Relaxed point defects in AlMgSi2CdN5 (P21)

Each is one defect in a periodic cell, named by the atoms that it adds and removes. Nearby atoms may have rearranged, and its site needn't be the most stable one. Unless it was free, the lattice is the bulk crystal's, which may come from another functional.

P in place of one Si atom (Al16Cd16Mg16N80PSi31, charge -1), loosely relaxed in r2SCAN:
160
Lattice="6.4943 -10.2193 0.0844 6.4943 10.2193 0.0844 -1.4504 0 13.3169" pbc="T T T"
N 6.251 -0.74 0.608
N 6.227 -5.783 0.945
Al 6.503 -2.547 0.926
N 3.556 -0.661 0.891
Al 3.244 2.553 0.929
Al 6.522 2.579 0.933
N 3.499 4.425 0.855
N 10.012 4.442 0.946
N 6.231 4.451 0.926
Al 6.497 -7.662 0.983
Al 3.266 -2.524 0.974
Al 9.721 -2.535 1.048
N 9.963 -0.663 0.964
Al 9.729 2.568 1.033
Al 6.484 7.675 0.993
N 6.213 9.55 0.962
N 4.889 1.776 1.385
N 4.881 -3.338 1.529
N 4.856 6.849 1.541
Si 5.038 0.023 1.577
N 11.356 1.758 1.608
Si 4.844 -5.065 1.743
Si 4.832 5.096 1.747
Si 11.304 0.017 1.829
Cd 8.116 -5.119 1.931
Cd 1.653 -0.043 1.88
Cd 8.117 5.127 1.903
N 1.588 -2.818 1.993
Cd 7.948 -0.035 1.967
N 1.594 2.225 1.97
N 8.095 2.273 2.041
N 8.077 -2.858 2.054
N 5.65 -0.224 3.104
N 4.778 -5.412 3.468
N 4.768 4.679 3.459
Cd 4.945 -7.64 3.621
Cd 4.954 -2.267 3.628
N 11.266 -0.328 3.557
Cd 4.966 2.272 3.594
Si 1.688 -2.557 3.749
Si 1.708 2.516 3.713
Cd 4.955 7.638 3.651
Si 8.228 -2.563 3.804
Si 8.245 2.595 3.779
N 8.413 -5.988 4.02
N 8.435 4.321 3.989
N 8.494 -0.876 4.054
N 1.714 -0.823 4.064
N 3.079 -3.33 4.412
Si 3.355 -5.05 4.456
N 9.556 -3.449 4.49
N 2.991 1.59 4.454
N 9.559 1.726 4.496
Si 3.357 5.056 4.459
Mg 6.554 -5.124 4.564
P 3.2 -0.135 4.55
Mg -0.054 0.007 4.556
Mg 6.741 0.023 4.642
Si 9.854 0.006 4.561
Mg 6.539 4.988 4.57
N 6.797 -8.16 4.728
N 6.828 -3.067 4.722
N 6.873 2.127 4.744
N 6.811 7.089 4.748
N 3.56 -5.558 6.129
N 3.572 4.591 6.139
N 10.064 -0.46 6.244
Mg 3.311 -2.59 6.325
N 3.424 -0.418 6.254
Mg 3.316 2.465 6.308
Si 6.558 -7.653 6.393
Si 6.575 -2.565 6.375
Mg 9.814 -2.595 6.357
N -0.158 -0.84 6.442
Mg 9.819 2.526 6.376
Si 6.591 2.563 6.402
Si 6.556 7.633 6.405
N 6.366 -5.911 6.486
N 6.353 -0.813 6.495
N 6.383 4.298 6.525
N 5.149 -8.476 7.006
N 5.153 -3.356 7.002
N 5.167 1.739 6.986
N 5.131 6.837 7.009
Si 4.951 -5.099 7.091
Mg 1.616 -0.013 7.141
Si 4.929 0.003 7.09
Si 4.949 5.091 7.102
Mg 8.214 -5.151 7.16
Mg 8.219 -0.046 7.192
Si 11.435 -0.004 7.216
Mg 8.21 5.082 7.174
N 1.46 -3.033 7.282
N 7.979 -3.017 7.338
N 1.451 2.107 7.267
N 7.987 2.084 7.354
N 4.697 -5.598 8.761
N 4.685 -0.493 8.756
N 4.696 4.611 8.776
Mg 4.975 -7.681 8.913
Mg 4.982 -2.573 8.911
Si 1.697 -2.532 8.946
N 11.2 -0.489 8.884
Mg 4.979 2.534 8.9
Si 1.696 2.593 8.928
Mg 4.978 7.643 8.914
Si 8.212 -2.536 9.006
N 1.951 -0.816 8.99
Si 8.215 2.585 9.014
N 1.979 4.305 8.979
N 8.498 -0.822 9.064
N 8.486 4.3 9.064
N 3.129 -3.352 9.49
N 3.122 1.758 9.451
N 9.63 -3.36 9.573
N 9.628 1.75 9.579
Si 3.314 -5.074 9.693
Si 3.286 0.034 9.661
Si 3.309 5.138 9.694
Cd 6.569 -5.108 9.843
Cd 0.072 0.007 9.806
Cd 6.59 0.015 9.774
Si 9.807 0.029 9.797
Cd 6.576 5.116 9.835
N 6.761 -7.971 10.01
N 6.78 -2.882 9.988
N 6.78 2.255 9.994
N 6.764 7.353 10.033
N 3.46 -5.398 11.429
N 3.439 -0.27 11.376
N 3.454 4.822 11.431
N 9.957 -0.285 11.533
Cd 3.45 -2.525 11.595
Cd 3.42 2.56 11.563
Si 6.705 -7.642 11.743
Si 6.728 -2.533 11.716
Cd 9.93 -2.543 11.667
Si 6.728 2.6 11.723
Cd 9.93 2.566 11.668
Si 6.713 7.692 11.767
N 0.187 -0.791 11.904
N 6.731 -0.788 11.854
N 6.692 4.338 11.948
N 6.682 -5.907 11.953
Al 5.094 0.033 12.338
N 5.32 -8.332 12.546
Al 5.055 -5.106 12.506
Al 8.302 -5.092 12.537
N 5.349 -3.251 12.498
Al 1.827 0.012 12.465
Al 8.296 0.017 12.542
N 1.532 1.873 12.518
N 5.337 1.909 12.479
Al 5.05 5.128 12.503
Al 8.316 5.138 12.539
N 1.55 -3.216 12.554
N 8.043 -3.222 12.623
Al 11.542 0.012 12.62
N 8.039 1.89 12.613
N 5.323 7.001 12.557

P in place of one Si atom (Al32Cd32Mg32N160PSi63, charge +1), relaxed in r2SCAN:
320
Lattice="12.9885 -10.2193 0.1688 -12.9885 -10.2193 -0.1688 1.4504 -10.2193 -13.3169" pbc="T T T"
N -8.037 -21.108 -12.618
N -1.539 -26.223 -12.537
Al -5.043 -22.981 -12.511
Al -1.809 -22.978 -12.452
N -5.321 -21.104 -12.535
N -1.538 -21.113 -12.541
N 1.176 -21.104 -12.457
N 4.948 -21.112 -12.453
Al -8.275 -17.864 -12.521
Al -5.034 -17.869 -12.513
Al -1.804 -17.869 -12.452
N -5.324 -15.997 -12.541
N -1.541 -16.002 -12.541
N 1.174 -15.992 -12.46
N 4.951 -15.998 -12.455
Al -1.811 -12.762 -12.451
N 1.169 -10.884 -12.454
Al 1.422 -28.087 -12.41
N 1.179 -26.22 -12.445
N 4.944 -26.224 -12.441
Al 1.441 -22.976 -12.429
Al 4.688 -22.976 -12.365
N 7.663 -21.108 -12.375
N 11.444 -21.112 -12.367
Al 1.449 -17.868 -12.429
Al 4.685 -17.867 -12.366
N 7.666 -15.994 -12.374
Al 1.445 -12.766 -12.429
Al 4.688 -12.763 -12.366
Al 7.943 -22.981 -12.341
Al 7.939 -17.87 -12.342
Al 11.17 -17.869 -12.281
N -6.668 -18.673 -11.951
N -0.183 -23.788 -11.874
N -0.179 -18.674 -11.876
N -0.183 -13.564 -11.876
N 6.311 -23.789 -11.783
N 6.31 -18.676 -11.79
N 6.313 -13.561 -11.789
Si -0.218 -25.523 -11.661
Cd -9.932 -20.465 -11.673
Si -6.707 -20.413 -11.748
Si -0.213 -20.412 -11.664
N 12.8 -18.677 -11.697
Si -6.707 -15.306 -11.746
Si -0.216 -15.304 -11.664
Si -0.222 -10.199 -11.659
Cd -3.435 -25.541 -11.574
Cd -3.424 -20.433 -11.574
Si 6.276 -20.415 -11.578
Cd -3.428 -15.322 -11.574
Si 6.278 -15.303 -11.577
Cd 3.062 -25.521 -11.51
Cd 3.062 -20.425 -11.486
Cd 3.061 -15.324 -11.489
N -3.455 -23.281 -11.432
Cd 9.549 -20.433 -11.404
N -9.948 -18.177 -11.414
N -3.453 -18.173 -11.432
N -3.458 -13.064 -11.432
N 3.033 -23.289 -11.348
N 3.038 -18.169 -11.347
N 9.528 -18.173 -11.263
N 3.037 -13.057 -11.348
N -6.785 -20.725 -10.008
N -6.773 -15.663 -10.014
N -0.276 -25.868 -9.928
N -0.275 -20.748 -9.931
N -0.279 -15.639 -9.931
N -0.278 -10.527 -9.926
Cd -0.089 -22.983 -9.763
N 6.211 -20.757 -9.846
P -9.8 -17.863 -9.766
Cd -6.542 -17.893 -9.85
Cd -0.079 -17.88 -9.763
N 6.214 -15.637 -9.845
Cd -0.089 -12.78 -9.764
Si -3.313 -22.969 -9.692
Cd 6.402 -22.994 -9.673
Si -3.307 -17.86 -9.693
Cd 6.408 -17.879 -9.678
Cd 6.414 -12.772 -9.679
Si -3.318 -12.749 -9.692
Si 3.173 -22.978 -9.609
Si 3.18 -17.856 -9.606
Cd 12.883 -17.88 -9.595
N -9.622 -16.225 -9.573
Si 3.178 -12.75 -9.609
N -3.132 -21.247 -9.483
Si 9.668 -17.858 -9.523
N -3.134 -16.138 -9.482
N -3.137 -11.027 -9.481
N 3.36 -21.261 -9.396
N 3.358 -16.132 -9.399
N 3.349 -11.018 -9.405
N 9.853 -16.137 -9.314
N -8.529 -18.662 -9.103
N -1.986 -23.813 -8.985
N -1.982 -18.7 -8.984
Si -8.184 -15.335 -9.013
N -1.991 -13.591 -8.983
N 4.487 -23.855 -8.91
Mg -4.977 -20.468 -8.905
Si -1.708 -20.415 -8.934
N 4.506 -18.704 -8.9
Mg -4.975 -15.351 -8.905
Si -1.711 -15.307 -8.933
N 4.509 -13.582 -8.901
Si -1.716 -10.199 -8.932
Si 4.767 -10.203 -8.861
Mg 1.496 -25.563 -8.832
Mg 1.512 -20.459 -8.822
Si 4.78 -20.419 -8.849
N 11 -18.701 -8.816
N -4.698 -18.383 -8.763
Mg 1.508 -15.354 -8.821
Si 4.781 -15.303 -8.849
Si 11.274 -15.308 -8.764
N -4.71 -13.268 -8.769
Mg 1.501 -10.265 -8.831
N 1.786 -23.496 -8.685
Mg 7.999 -20.464 -8.737
N 1.791 -18.374 -8.679
Mg 8.001 -15.353 -8.738
N 1.788 -13.262 -8.685
N 1.85 -8.132 -8.733
N 8.281 -18.378 -8.599
N 8.282 -13.263 -8.599
N -7.979 -15.816 -7.352
N -1.48 -20.905 -7.266
N -1.481 -15.793 -7.264
N -1.483 -10.684 -7.265
N 5.01 -20.909 -7.182
Mg -8.202 -17.926 -7.156
N 5.008 -15.791 -7.181
Mg -8.216 -12.812 -7.186
N 4.999 -10.649 -7.191
Mg -1.717 -23.028 -7.094
Si -4.951 -17.885 -7.093
Mg -1.713 -17.919 -7.093
N 11.51 -15.799 -7.099
Si -4.962 -12.779 -7.096
Mg -1.72 -12.813 -7.092
Mg -1.727 -7.701 -7.096
Si 1.534 -22.998 -7.012
Si 1.537 -17.885 -7.007
Mg 4.773 -17.917 -7.01
N -5.16 -16.142 -6.995
Si 1.538 -12.778 -7.012
Mg 4.777 -12.806 -7.009
N -5.166 -11.035 -6.992
Si 1.558 -7.653 -7.01
N 1.333 -21.255 -6.911
Si 8.026 -17.887 -6.927
N 1.333 -16.139 -6.906
Si 8.028 -12.776 -6.926
N 1.336 -11.029 -6.918
N 1.345 -5.92 -6.929
N 7.823 -16.141 -6.824
N 7.82 -11.03 -6.827
N -6.378 -18.693 -6.5
N -6.386 -13.593 -6.502
N 0.135 -8.475 -6.457
N 0.117 -23.812 -6.412
N 0.117 -18.697 -6.406
Mg -9.82 -15.352 -6.379
Si -6.58 -15.337 -6.39
N 0.118 -13.583 -6.409
Mg -3.327 -20.479 -6.305
Si -0.087 -20.442 -6.306
N 6.605 -18.697 -6.325
Mg -3.326 -15.366 -6.302
Si -0.087 -15.33 -6.304
N 6.606 -13.583 -6.326
Mg -3.335 -10.258 -6.304
Si -0.084 -10.225 -6.317
Mg 3.164 -20.475 -6.218
Si 6.403 -20.443 -6.221
Mg 3.164 -15.365 -6.216
Si 6.403 -15.331 -6.221
N -10.058 -13.24 -6.222
Mg 3.157 -10.266 -6.208
Si 6.407 -10.217 -6.224
N -3.563 -18.352 -6.133
Mg 9.656 -15.366 -6.137
Si 12.902 -15.334 -6.142
N -3.57 -13.243 -6.135
N 2.932 -13.235 -6.051
N -3.568 -8.132 -6.138
N 2.939 -8.133 -6.064
N 2.927 -18.35 -6.042
N 9.422 -13.239 -5.97
N -6.835 -15.828 -4.724
N -6.838 -10.714 -4.719
N -0.339 -20.935 -4.636
Mg -6.549 -17.911 -4.573
N -0.34 -15.824 -4.634
Mg -6.556 -12.8 -4.582
N -0.333 -10.703 -4.645
N 6.15 -10.715 -4.559
N -0.336 -5.612 -4.645
Mg -0.06 -23.019 -4.495
Si -3.333 -17.865 -4.463
Mg -0.058 -17.91 -4.491
N 6.15 -15.823 -4.55
Si -9.829 -12.753 -4.55
Si -3.336 -12.755 -4.466
Mg -0.062 -12.797 -4.493
Mg -0.056 -7.698 -4.506
Si -3.335 -7.644 -4.47
Si 3.157 -17.863 -4.373
Mg 6.432 -17.91 -4.408
N -3.06 -16.15 -4.413
Si 3.157 -12.754 -4.379
Mg 6.433 -12.803 -4.407
N -3.056 -11.04 -4.417
Si 3.161 -7.643 -4.383
N 3.434 -21.257 -4.329
N 3.43 -16.147 -4.324
N 9.93 -16.149 -4.251
Si 9.654 -12.755 -4.299
N 3.433 -11.038 -4.328
N 3.434 -5.93 -4.336
N 9.93 -11.039 -4.246
N -8.405 -13.586 -4.008
N -1.908 -18.693 -3.916
N -1.91 -13.585 -3.92
N -1.905 -8.474 -3.933
N 4.581 -18.693 -3.826
Si -8.224 -15.307 -3.796
N 4.581 -13.584 -3.831
N 11.081 -13.587 -3.757
Si -8.226 -10.196 -3.791
N 4.585 -8.474 -3.845
Si -1.729 -20.416 -3.71
Si -1.73 -15.308 -3.709
Si -1.728 -10.195 -3.716
Si -1.728 -5.09 -3.715
Cd 1.529 -20.441 -3.554
Cd -4.963 -15.33 -3.637
Si 4.761 -15.307 -3.622
N -11.262 -13.087 -3.554
Cd -4.963 -10.221 -3.639
Si 4.763 -10.196 -3.627
Cd 1.529 -5.108 -3.552
N -4.767 -18.202 -3.469
Cd 1.528 -15.33 -3.549
Cd 8.026 -15.332 -3.472
N -4.77 -13.089 -3.471
Cd 1.531 -10.223 -3.544
Cd 8.025 -10.225 -3.47
N -4.765 -7.98 -3.471
N 1.726 -18.2 -3.366
N 1.726 -13.09 -3.382
N 1.728 -7.981 -3.393
N 8.221 -13.09 -3.302
N -1.587 -15.623 -1.967
N -8.086 -10.508 -2.049
N -1.586 -10.507 -1.975
N -1.587 -5.401 -1.974
N 4.902 -15.623 -1.88
Cd -8.106 -12.771 -1.917
N 4.905 -10.507 -1.888
N 4.905 -5.401 -1.889
Cd -1.613 -17.883 -1.826
Cd -1.615 -12.768 -1.83
N 11.402 -10.508 -1.799
Cd -1.613 -7.66 -1.836
Cd 4.88 -17.882 -1.741
Si -4.831 -12.752 -1.738
Cd 4.88 -12.767 -1.743
Cd 11.373 -12.772 -1.665
Cd 4.881 -7.66 -1.746
Si -4.829 -7.642 -1.74
Si 1.665 -7.641 -1.657
Si 1.664 -2.53 -1.653
Si 1.663 -17.858 -1.636
Si 1.663 -12.753 -1.65
Si 8.157 -12.752 -1.57
N -11.359 -11.009 -1.604
Si 8.158 -7.643 -1.568
N -4.864 -16.123 -1.523
N -4.864 -11.012 -1.523
N -4.865 -5.903 -1.525
N 1.629 -16.12 -1.428
N 1.63 -11.014 -1.436
N 8.124 -11.013 -1.356
N 1.631 -5.902 -1.444
Al -6.495 -15.317 -0.976
Al -3.237 -15.317 -0.953
Al -9.731 -10.207 -1.035
Al -6.493 -10.208 -0.974
Al -3.235 -10.205 -0.955
Al -3.236 -5.097 -0.955
Al -0.002 -20.428 -0.888
Al -0.004 -15.316 -0.889
Al 3.259 -15.315 -0.867
N -6.22 -13.441 -0.942
N -3.503 -13.45 -0.863
N 0.273 -13.444 -0.855
Al 0 -10.204 -0.891
Al 3.258 -10.205 -0.867
N -6.218 -8.333 -0.941
N -3.501 -8.339 -0.864
N 0.276 -8.33 -0.862
Al 0 -5.097 -0.894
Al 3.258 -5.095 -0.87
N 0.274 -3.221 -0.86
N 0.28 -18.551 -0.825
Al 6.495 -15.317 -0.807
N 2.99 -13.451 -0.773
N 6.768 -13.443 -0.773
Al 6.493 -10.208 -0.807
Al 9.751 -10.207 -0.784
N 2.992 -8.337 -0.78
N 6.769 -8.333 -0.773
N 2.993 -3.227 -0.778
N 2.984 -18.557 -0.746
N 9.485 -13.449 -0.695
N 9.486 -8.34 -0.691

P in place of one Si atom (Al16Cd16Mg16N80PSi31, charge +1), relaxed in HSE06:
160
Lattice="6.4943 -10.2193 0.0844 6.4943 10.2193 0.0844 -1.4504 0 13.3169" pbc="T T T"
Al 3.237 -2.545 0.947
N 3.502 -0.67 0.866
N 9.996 -0.673 0.948
N 3.496 4.435 0.871
N 6.219 4.444 0.945
N 10.002 4.437 0.947
N 6.219 9.554 0.949
Al 6.471 -7.647 0.985
N 6.227 -5.776 0.957
Al 6.491 -2.54 0.968
Al 9.731 -2.54 1.032
N 6.221 -0.664 0.951
Al 3.263 2.573 0.96
Al 6.504 2.569 0.967
Al 9.728 2.569 1.033
Al 6.492 7.671 0.971
N 4.864 -3.345 1.531
N 4.871 1.765 1.533
N 4.861 6.869 1.533
N 11.356 1.76 1.623
Si 4.828 -5.083 1.74
Si 4.83 0.027 1.735
Si 4.832 5.132 1.736
Cd 1.612 -0.028 1.811
Si 11.321 0.019 1.824
Cd 8.112 -5.084 1.885
Cd 8.113 0.005 1.91
Cd 8.113 5.113 1.906
N 8.08 -2.857 2.055
N 1.592 2.257 2.076
N 8.084 2.258 2.056
N 8.083 7.37 2.054
N 4.766 -5.432 3.469
N 4.75 -0.293 3.471
N 4.762 4.769 3.465
Cd 4.94 -7.66 3.633
Cd 4.952 -2.546 3.634
N 11.259 -0.324 3.554
Cd 4.99 2.544 3.631
Cd 4.944 7.652 3.64
Si 1.725 -2.535 3.706
P 1.738 2.576 3.721
Si 8.216 -2.539 3.79
Si 8.228 2.578 3.792
N 1.9 -0.803 3.907
N 8.412 -6.006 3.99
N 8.409 -0.82 3.998
N 8.408 4.3 3.996
N 3.057 -3.368 4.415
N 3.008 1.776 4.38
Si 3.333 -5.086 4.464
N 9.527 -3.417 4.49
Mg 0.051 -0.048 4.487
Si 3.316 0.015 4.451
Si 9.828 0.015 4.548
N 9.555 1.732 4.499
Si 3.354 5.102 4.468
Mg 6.54 -5.123 4.572
Mg 6.558 -0.027 4.58
Mg 6.561 5.085 4.58
N 6.893 -8.129 4.666
N 6.824 -3.047 4.712
N 6.838 2.061 4.72
N 6.826 7.175 4.712
N 3.568 -5.576 6.128
N 3.551 -0.427 6.12
N 3.562 4.626 6.129
N 10.061 -0.47 6.213
Mg 3.324 -2.585 6.308
Mg 3.333 2.514 6.332
Si 6.604 -7.654 6.39
Si 6.577 -2.559 6.388
Mg 9.814 -2.597 6.385
N -0.119 -0.818 6.399
Mg 9.818 2.519 6.39
Si 6.587 2.552 6.391
Si 6.579 7.656 6.386
N 6.383 -5.922 6.474
N 6.365 -0.818 6.486
N 6.375 4.294 6.489
N 5.185 -8.481 6.944
N 5.16 -3.371 6.986
N 5.164 1.743 6.984
N 5.157 6.844 6.982
Si 4.955 -5.113 7.091
Mg 1.707 -0.047 7.108
Si 4.955 0.002 7.091
Si 4.958 5.101 7.095
Mg 8.212 -5.136 7.192
Mg 8.208 -0.041 7.18
Si 11.454 -0.009 7.168
Mg 8.212 5.074 7.182
N 1.475 -3.017 7.267
N 7.969 -3.017 7.35
N 1.483 2.088 7.264
N 7.973 2.087 7.353
N 4.713 -5.609 8.758
N 4.703 -0.491 8.757
N 11.205 -0.483 8.841
N 4.706 4.615 8.764
Mg 4.992 -7.701 8.894
Mg 4.985 -2.583 8.904
Si 1.708 -2.54 8.939
Mg 4.991 2.526 8.91
Si 1.71 2.572 8.945
Mg 4.983 7.637 8.901
Si 8.202 -2.536 9.022
N 1.983 -0.824 8.989
Si 8.207 2.572 9.022
N 1.981 4.286 8.986
N 8.48 -0.82 9.069
N 8.481 4.287 9.069
N 3.134 -3.371 9.481
N 3.134 1.742 9.483
N 9.626 -3.369 9.565
N 9.636 1.745 9.561
Si 3.318 -5.093 9.686
Si 3.313 0.019 9.689
Si 3.313 5.129 9.689
Cd 0.083 -0.013 9.77
Cd 6.577 -0.009 9.848
Si 9.811 0.023 9.769
Cd 6.581 5.103 9.848
Cd 6.576 -5.114 9.853
N 6.776 -7.993 10.027
N 6.773 -2.878 10.018
N 6.779 2.228 10.018
N 6.771 7.341 10.018
N 3.46 -5.413 11.426
N 3.456 -0.297 11.428
N 3.454 4.807 11.428
N 9.955 -0.296 11.509
Cd 3.428 -2.555 11.566
Cd 3.427 2.552 11.573
Cd 9.922 -2.553 11.651
Si 6.709 -2.534 11.747
Si 6.713 2.576 11.745
Cd 9.927 2.552 11.653
Si 6.708 7.685 11.747
Si 6.709 -7.641 11.757
N 0.179 -0.794 11.878
N 6.675 -5.904 11.963
N 6.674 -0.795 11.959
N 6.676 4.314 11.958
Al 1.81 0.009 12.447
Al 5.042 -5.099 12.509
Al 8.305 -5.097 12.529
N 1.543 -3.229 12.535
N 5.316 -3.222 12.539
Al 5.045 0.011 12.51
Al 8.304 0.011 12.529
N 5.319 1.888 12.538
Al 5.044 5.12 12.507
Al 8.305 5.121 12.529
N 5.315 6.998 12.538
N 5.325 -8.329 12.567
N 8.038 -3.23 12.622
Al 11.537 0.01 12.596
N 1.536 1.881 12.562
N 8.04 1.88 12.622

P in place of one Si atom (Al16Cd16Mg16N80PSi31, atomic moments summing to 0.5 μB), loosely relaxed in HSE06:
160
Lattice="6.4943 -10.2193 0.0844 6.4943 10.2193 0.0844 -1.4504 0 13.3169" pbc="T T T"
N 6.222 -5.787 0.949
Al 3.236 -2.55 0.947
N 3.502 -0.676 0.865
N 6.217 -0.67 0.945
N 9.996 -0.679 0.946
N 3.496 4.43 0.87
N 6.216 4.437 0.941
N 10.001 4.431 0.945
N 6.214 9.543 0.944
Al 6.475 -7.655 0.993
Al 6.492 -2.546 0.971
Al 9.731 -2.546 1.032
Al 3.263 2.568 0.961
Al 6.505 2.563 0.968
Al 9.728 2.563 1.031
Al 6.493 7.665 0.972
N 4.863 -3.353 1.523
N 4.872 1.758 1.528
N 4.861 6.861 1.527
N 11.355 1.752 1.615
Si 4.829 -5.089 1.736
Si 4.83 0.02 1.734
Si 4.831 5.125 1.734
Cd 1.61 -0.027 1.815
Si 11.32 0.013 1.821
Cd 8.108 -5.089 1.894
Cd 8.111 -0.001 1.914
Cd 8.112 5.109 1.908
N 8.082 -2.85 2.057
N 1.599 2.265 2.088
N 8.086 2.26 2.059
N 8.083 7.371 2.057
N 4.762 -5.433 3.466
N 4.748 -0.295 3.471
N 4.765 4.768 3.465
Cd 4.944 -7.664 3.625
Cd 4.955 -2.551 3.625
N 11.256 -0.326 3.552
Cd 4.991 2.539 3.625
Cd 4.944 7.648 3.632
Si 1.726 -2.538 3.709
P 1.737 2.577 3.733
Si 8.217 -2.541 3.793
Si 8.229 2.576 3.794
N 1.902 -0.81 3.919
N 8.418 -6.01 4.013
N 8.41 -0.825 4.012
N 8.408 4.296 4.006
N 3.058 -3.37 4.419
N 3.009 1.773 4.388
Si 3.333 -5.088 4.463
N 9.528 -3.419 4.497
Mg 0.052 -0.05 4.479
Si 3.316 0.015 4.451
Si 9.829 0.014 4.549
N 9.556 1.73 4.503
Si 3.359 5.101 4.471
Mg 6.541 -5.127 4.562
Mg 6.557 -0.031 4.574
Mg 6.561 5.082 4.576
N 6.894 -8.135 4.678
N 6.826 -3.051 4.718
N 6.84 2.057 4.723
N 6.827 7.171 4.715
N 3.571 -5.574 6.129
N 3.555 -0.428 6.12
N 3.569 4.629 6.134
N 10.065 -0.468 6.215
Mg 3.327 -2.584 6.307
Mg 3.336 2.517 6.333
Si 6.607 -7.651 6.394
Si 6.579 -2.557 6.389
Mg 9.817 -2.595 6.385
N -0.117 -0.816 6.398
Mg 9.823 2.522 6.389
Si 6.589 2.553 6.39
Si 6.581 7.657 6.385
N 6.385 -5.919 6.474
N 6.367 -0.815 6.488
N 6.378 4.295 6.49
N 5.188 -8.479 6.95
N 5.163 -3.369 6.99
N 5.167 1.745 6.988
N 5.161 6.847 6.986
Si 4.958 -5.112 7.091
Mg 1.708 -0.044 7.103
Si 4.956 0.004 7.09
Si 4.963 5.104 7.097
Mg 8.214 -5.134 7.188
Mg 8.21 -0.038 7.175
Si 11.457 -0.006 7.168
Mg 8.214 5.077 7.177
N 1.476 -3.015 7.266
N 1.486 2.091 7.267
N 7.97 -3.016 7.351
N 7.976 2.09 7.352
N 4.715 -5.608 8.757
N 4.705 -0.49 8.755
N 11.208 -0.482 8.839
N 4.709 4.616 8.763
Mg 4.996 -7.698 8.899
Mg 4.987 -2.581 8.909
Si 1.711 -2.538 8.937
Mg 4.993 2.528 8.914
Si 1.713 2.574 8.946
Mg 4.985 7.64 8.905
Si 8.206 -2.534 9.022
N 1.986 -0.821 8.984
Si 8.21 2.573 9.02
N 1.986 4.289 8.983
N 8.483 -0.819 9.065
N 8.483 4.289 9.063
N 3.136 -3.369 9.475
N 3.137 1.743 9.478
N 9.629 -3.367 9.561
N 9.639 1.746 9.555
Si 3.319 -5.091 9.683
Si 3.316 0.021 9.686
Si 3.317 5.131 9.688
Cd 0.086 -0.011 9.774
Si 9.813 0.024 9.768
Cd 6.58 -5.114 9.857
Cd 6.581 -0.008 9.851
Cd 6.584 5.104 9.852
N 6.78 -7.991 10.028
N 6.777 -2.877 10.016
N 6.783 2.229 10.015
N 6.775 7.343 10.016
N 3.46 -5.408 11.42
N 3.456 -0.293 11.423
N 3.455 4.811 11.424
N 9.956 -0.292 11.505
Cd 3.43 -2.555 11.57
Cd 3.428 2.553 11.578
Cd 9.924 -2.552 11.655
Si 6.71 -2.536 11.747
Si 6.714 2.573 11.745
Cd 9.932 2.552 11.657
Si 6.71 7.682 11.747
Si 6.71 -7.643 11.76
N 0.181 -0.798 11.878
N 6.676 -5.906 11.964
N 6.676 -0.798 11.958
N 6.677 4.311 11.958
Al 1.81 0.006 12.45
Al 5.041 -5.102 12.508
Al 8.306 -5.1 12.531
N 1.543 -3.233 12.533
N 5.321 -3.226 12.539
Al 5.045 0.007 12.509
Al 8.306 0.009 12.53
N 5.324 1.883 12.537
Al 5.045 5.116 12.507
Al 8.306 5.117 12.529
N 5.32 6.993 12.538
N 5.33 -8.335 12.571
N 8.038 -3.233 12.62
Al 11.538 0.006 12.598
N 1.537 1.877 12.561
N 8.04 1.877 12.618
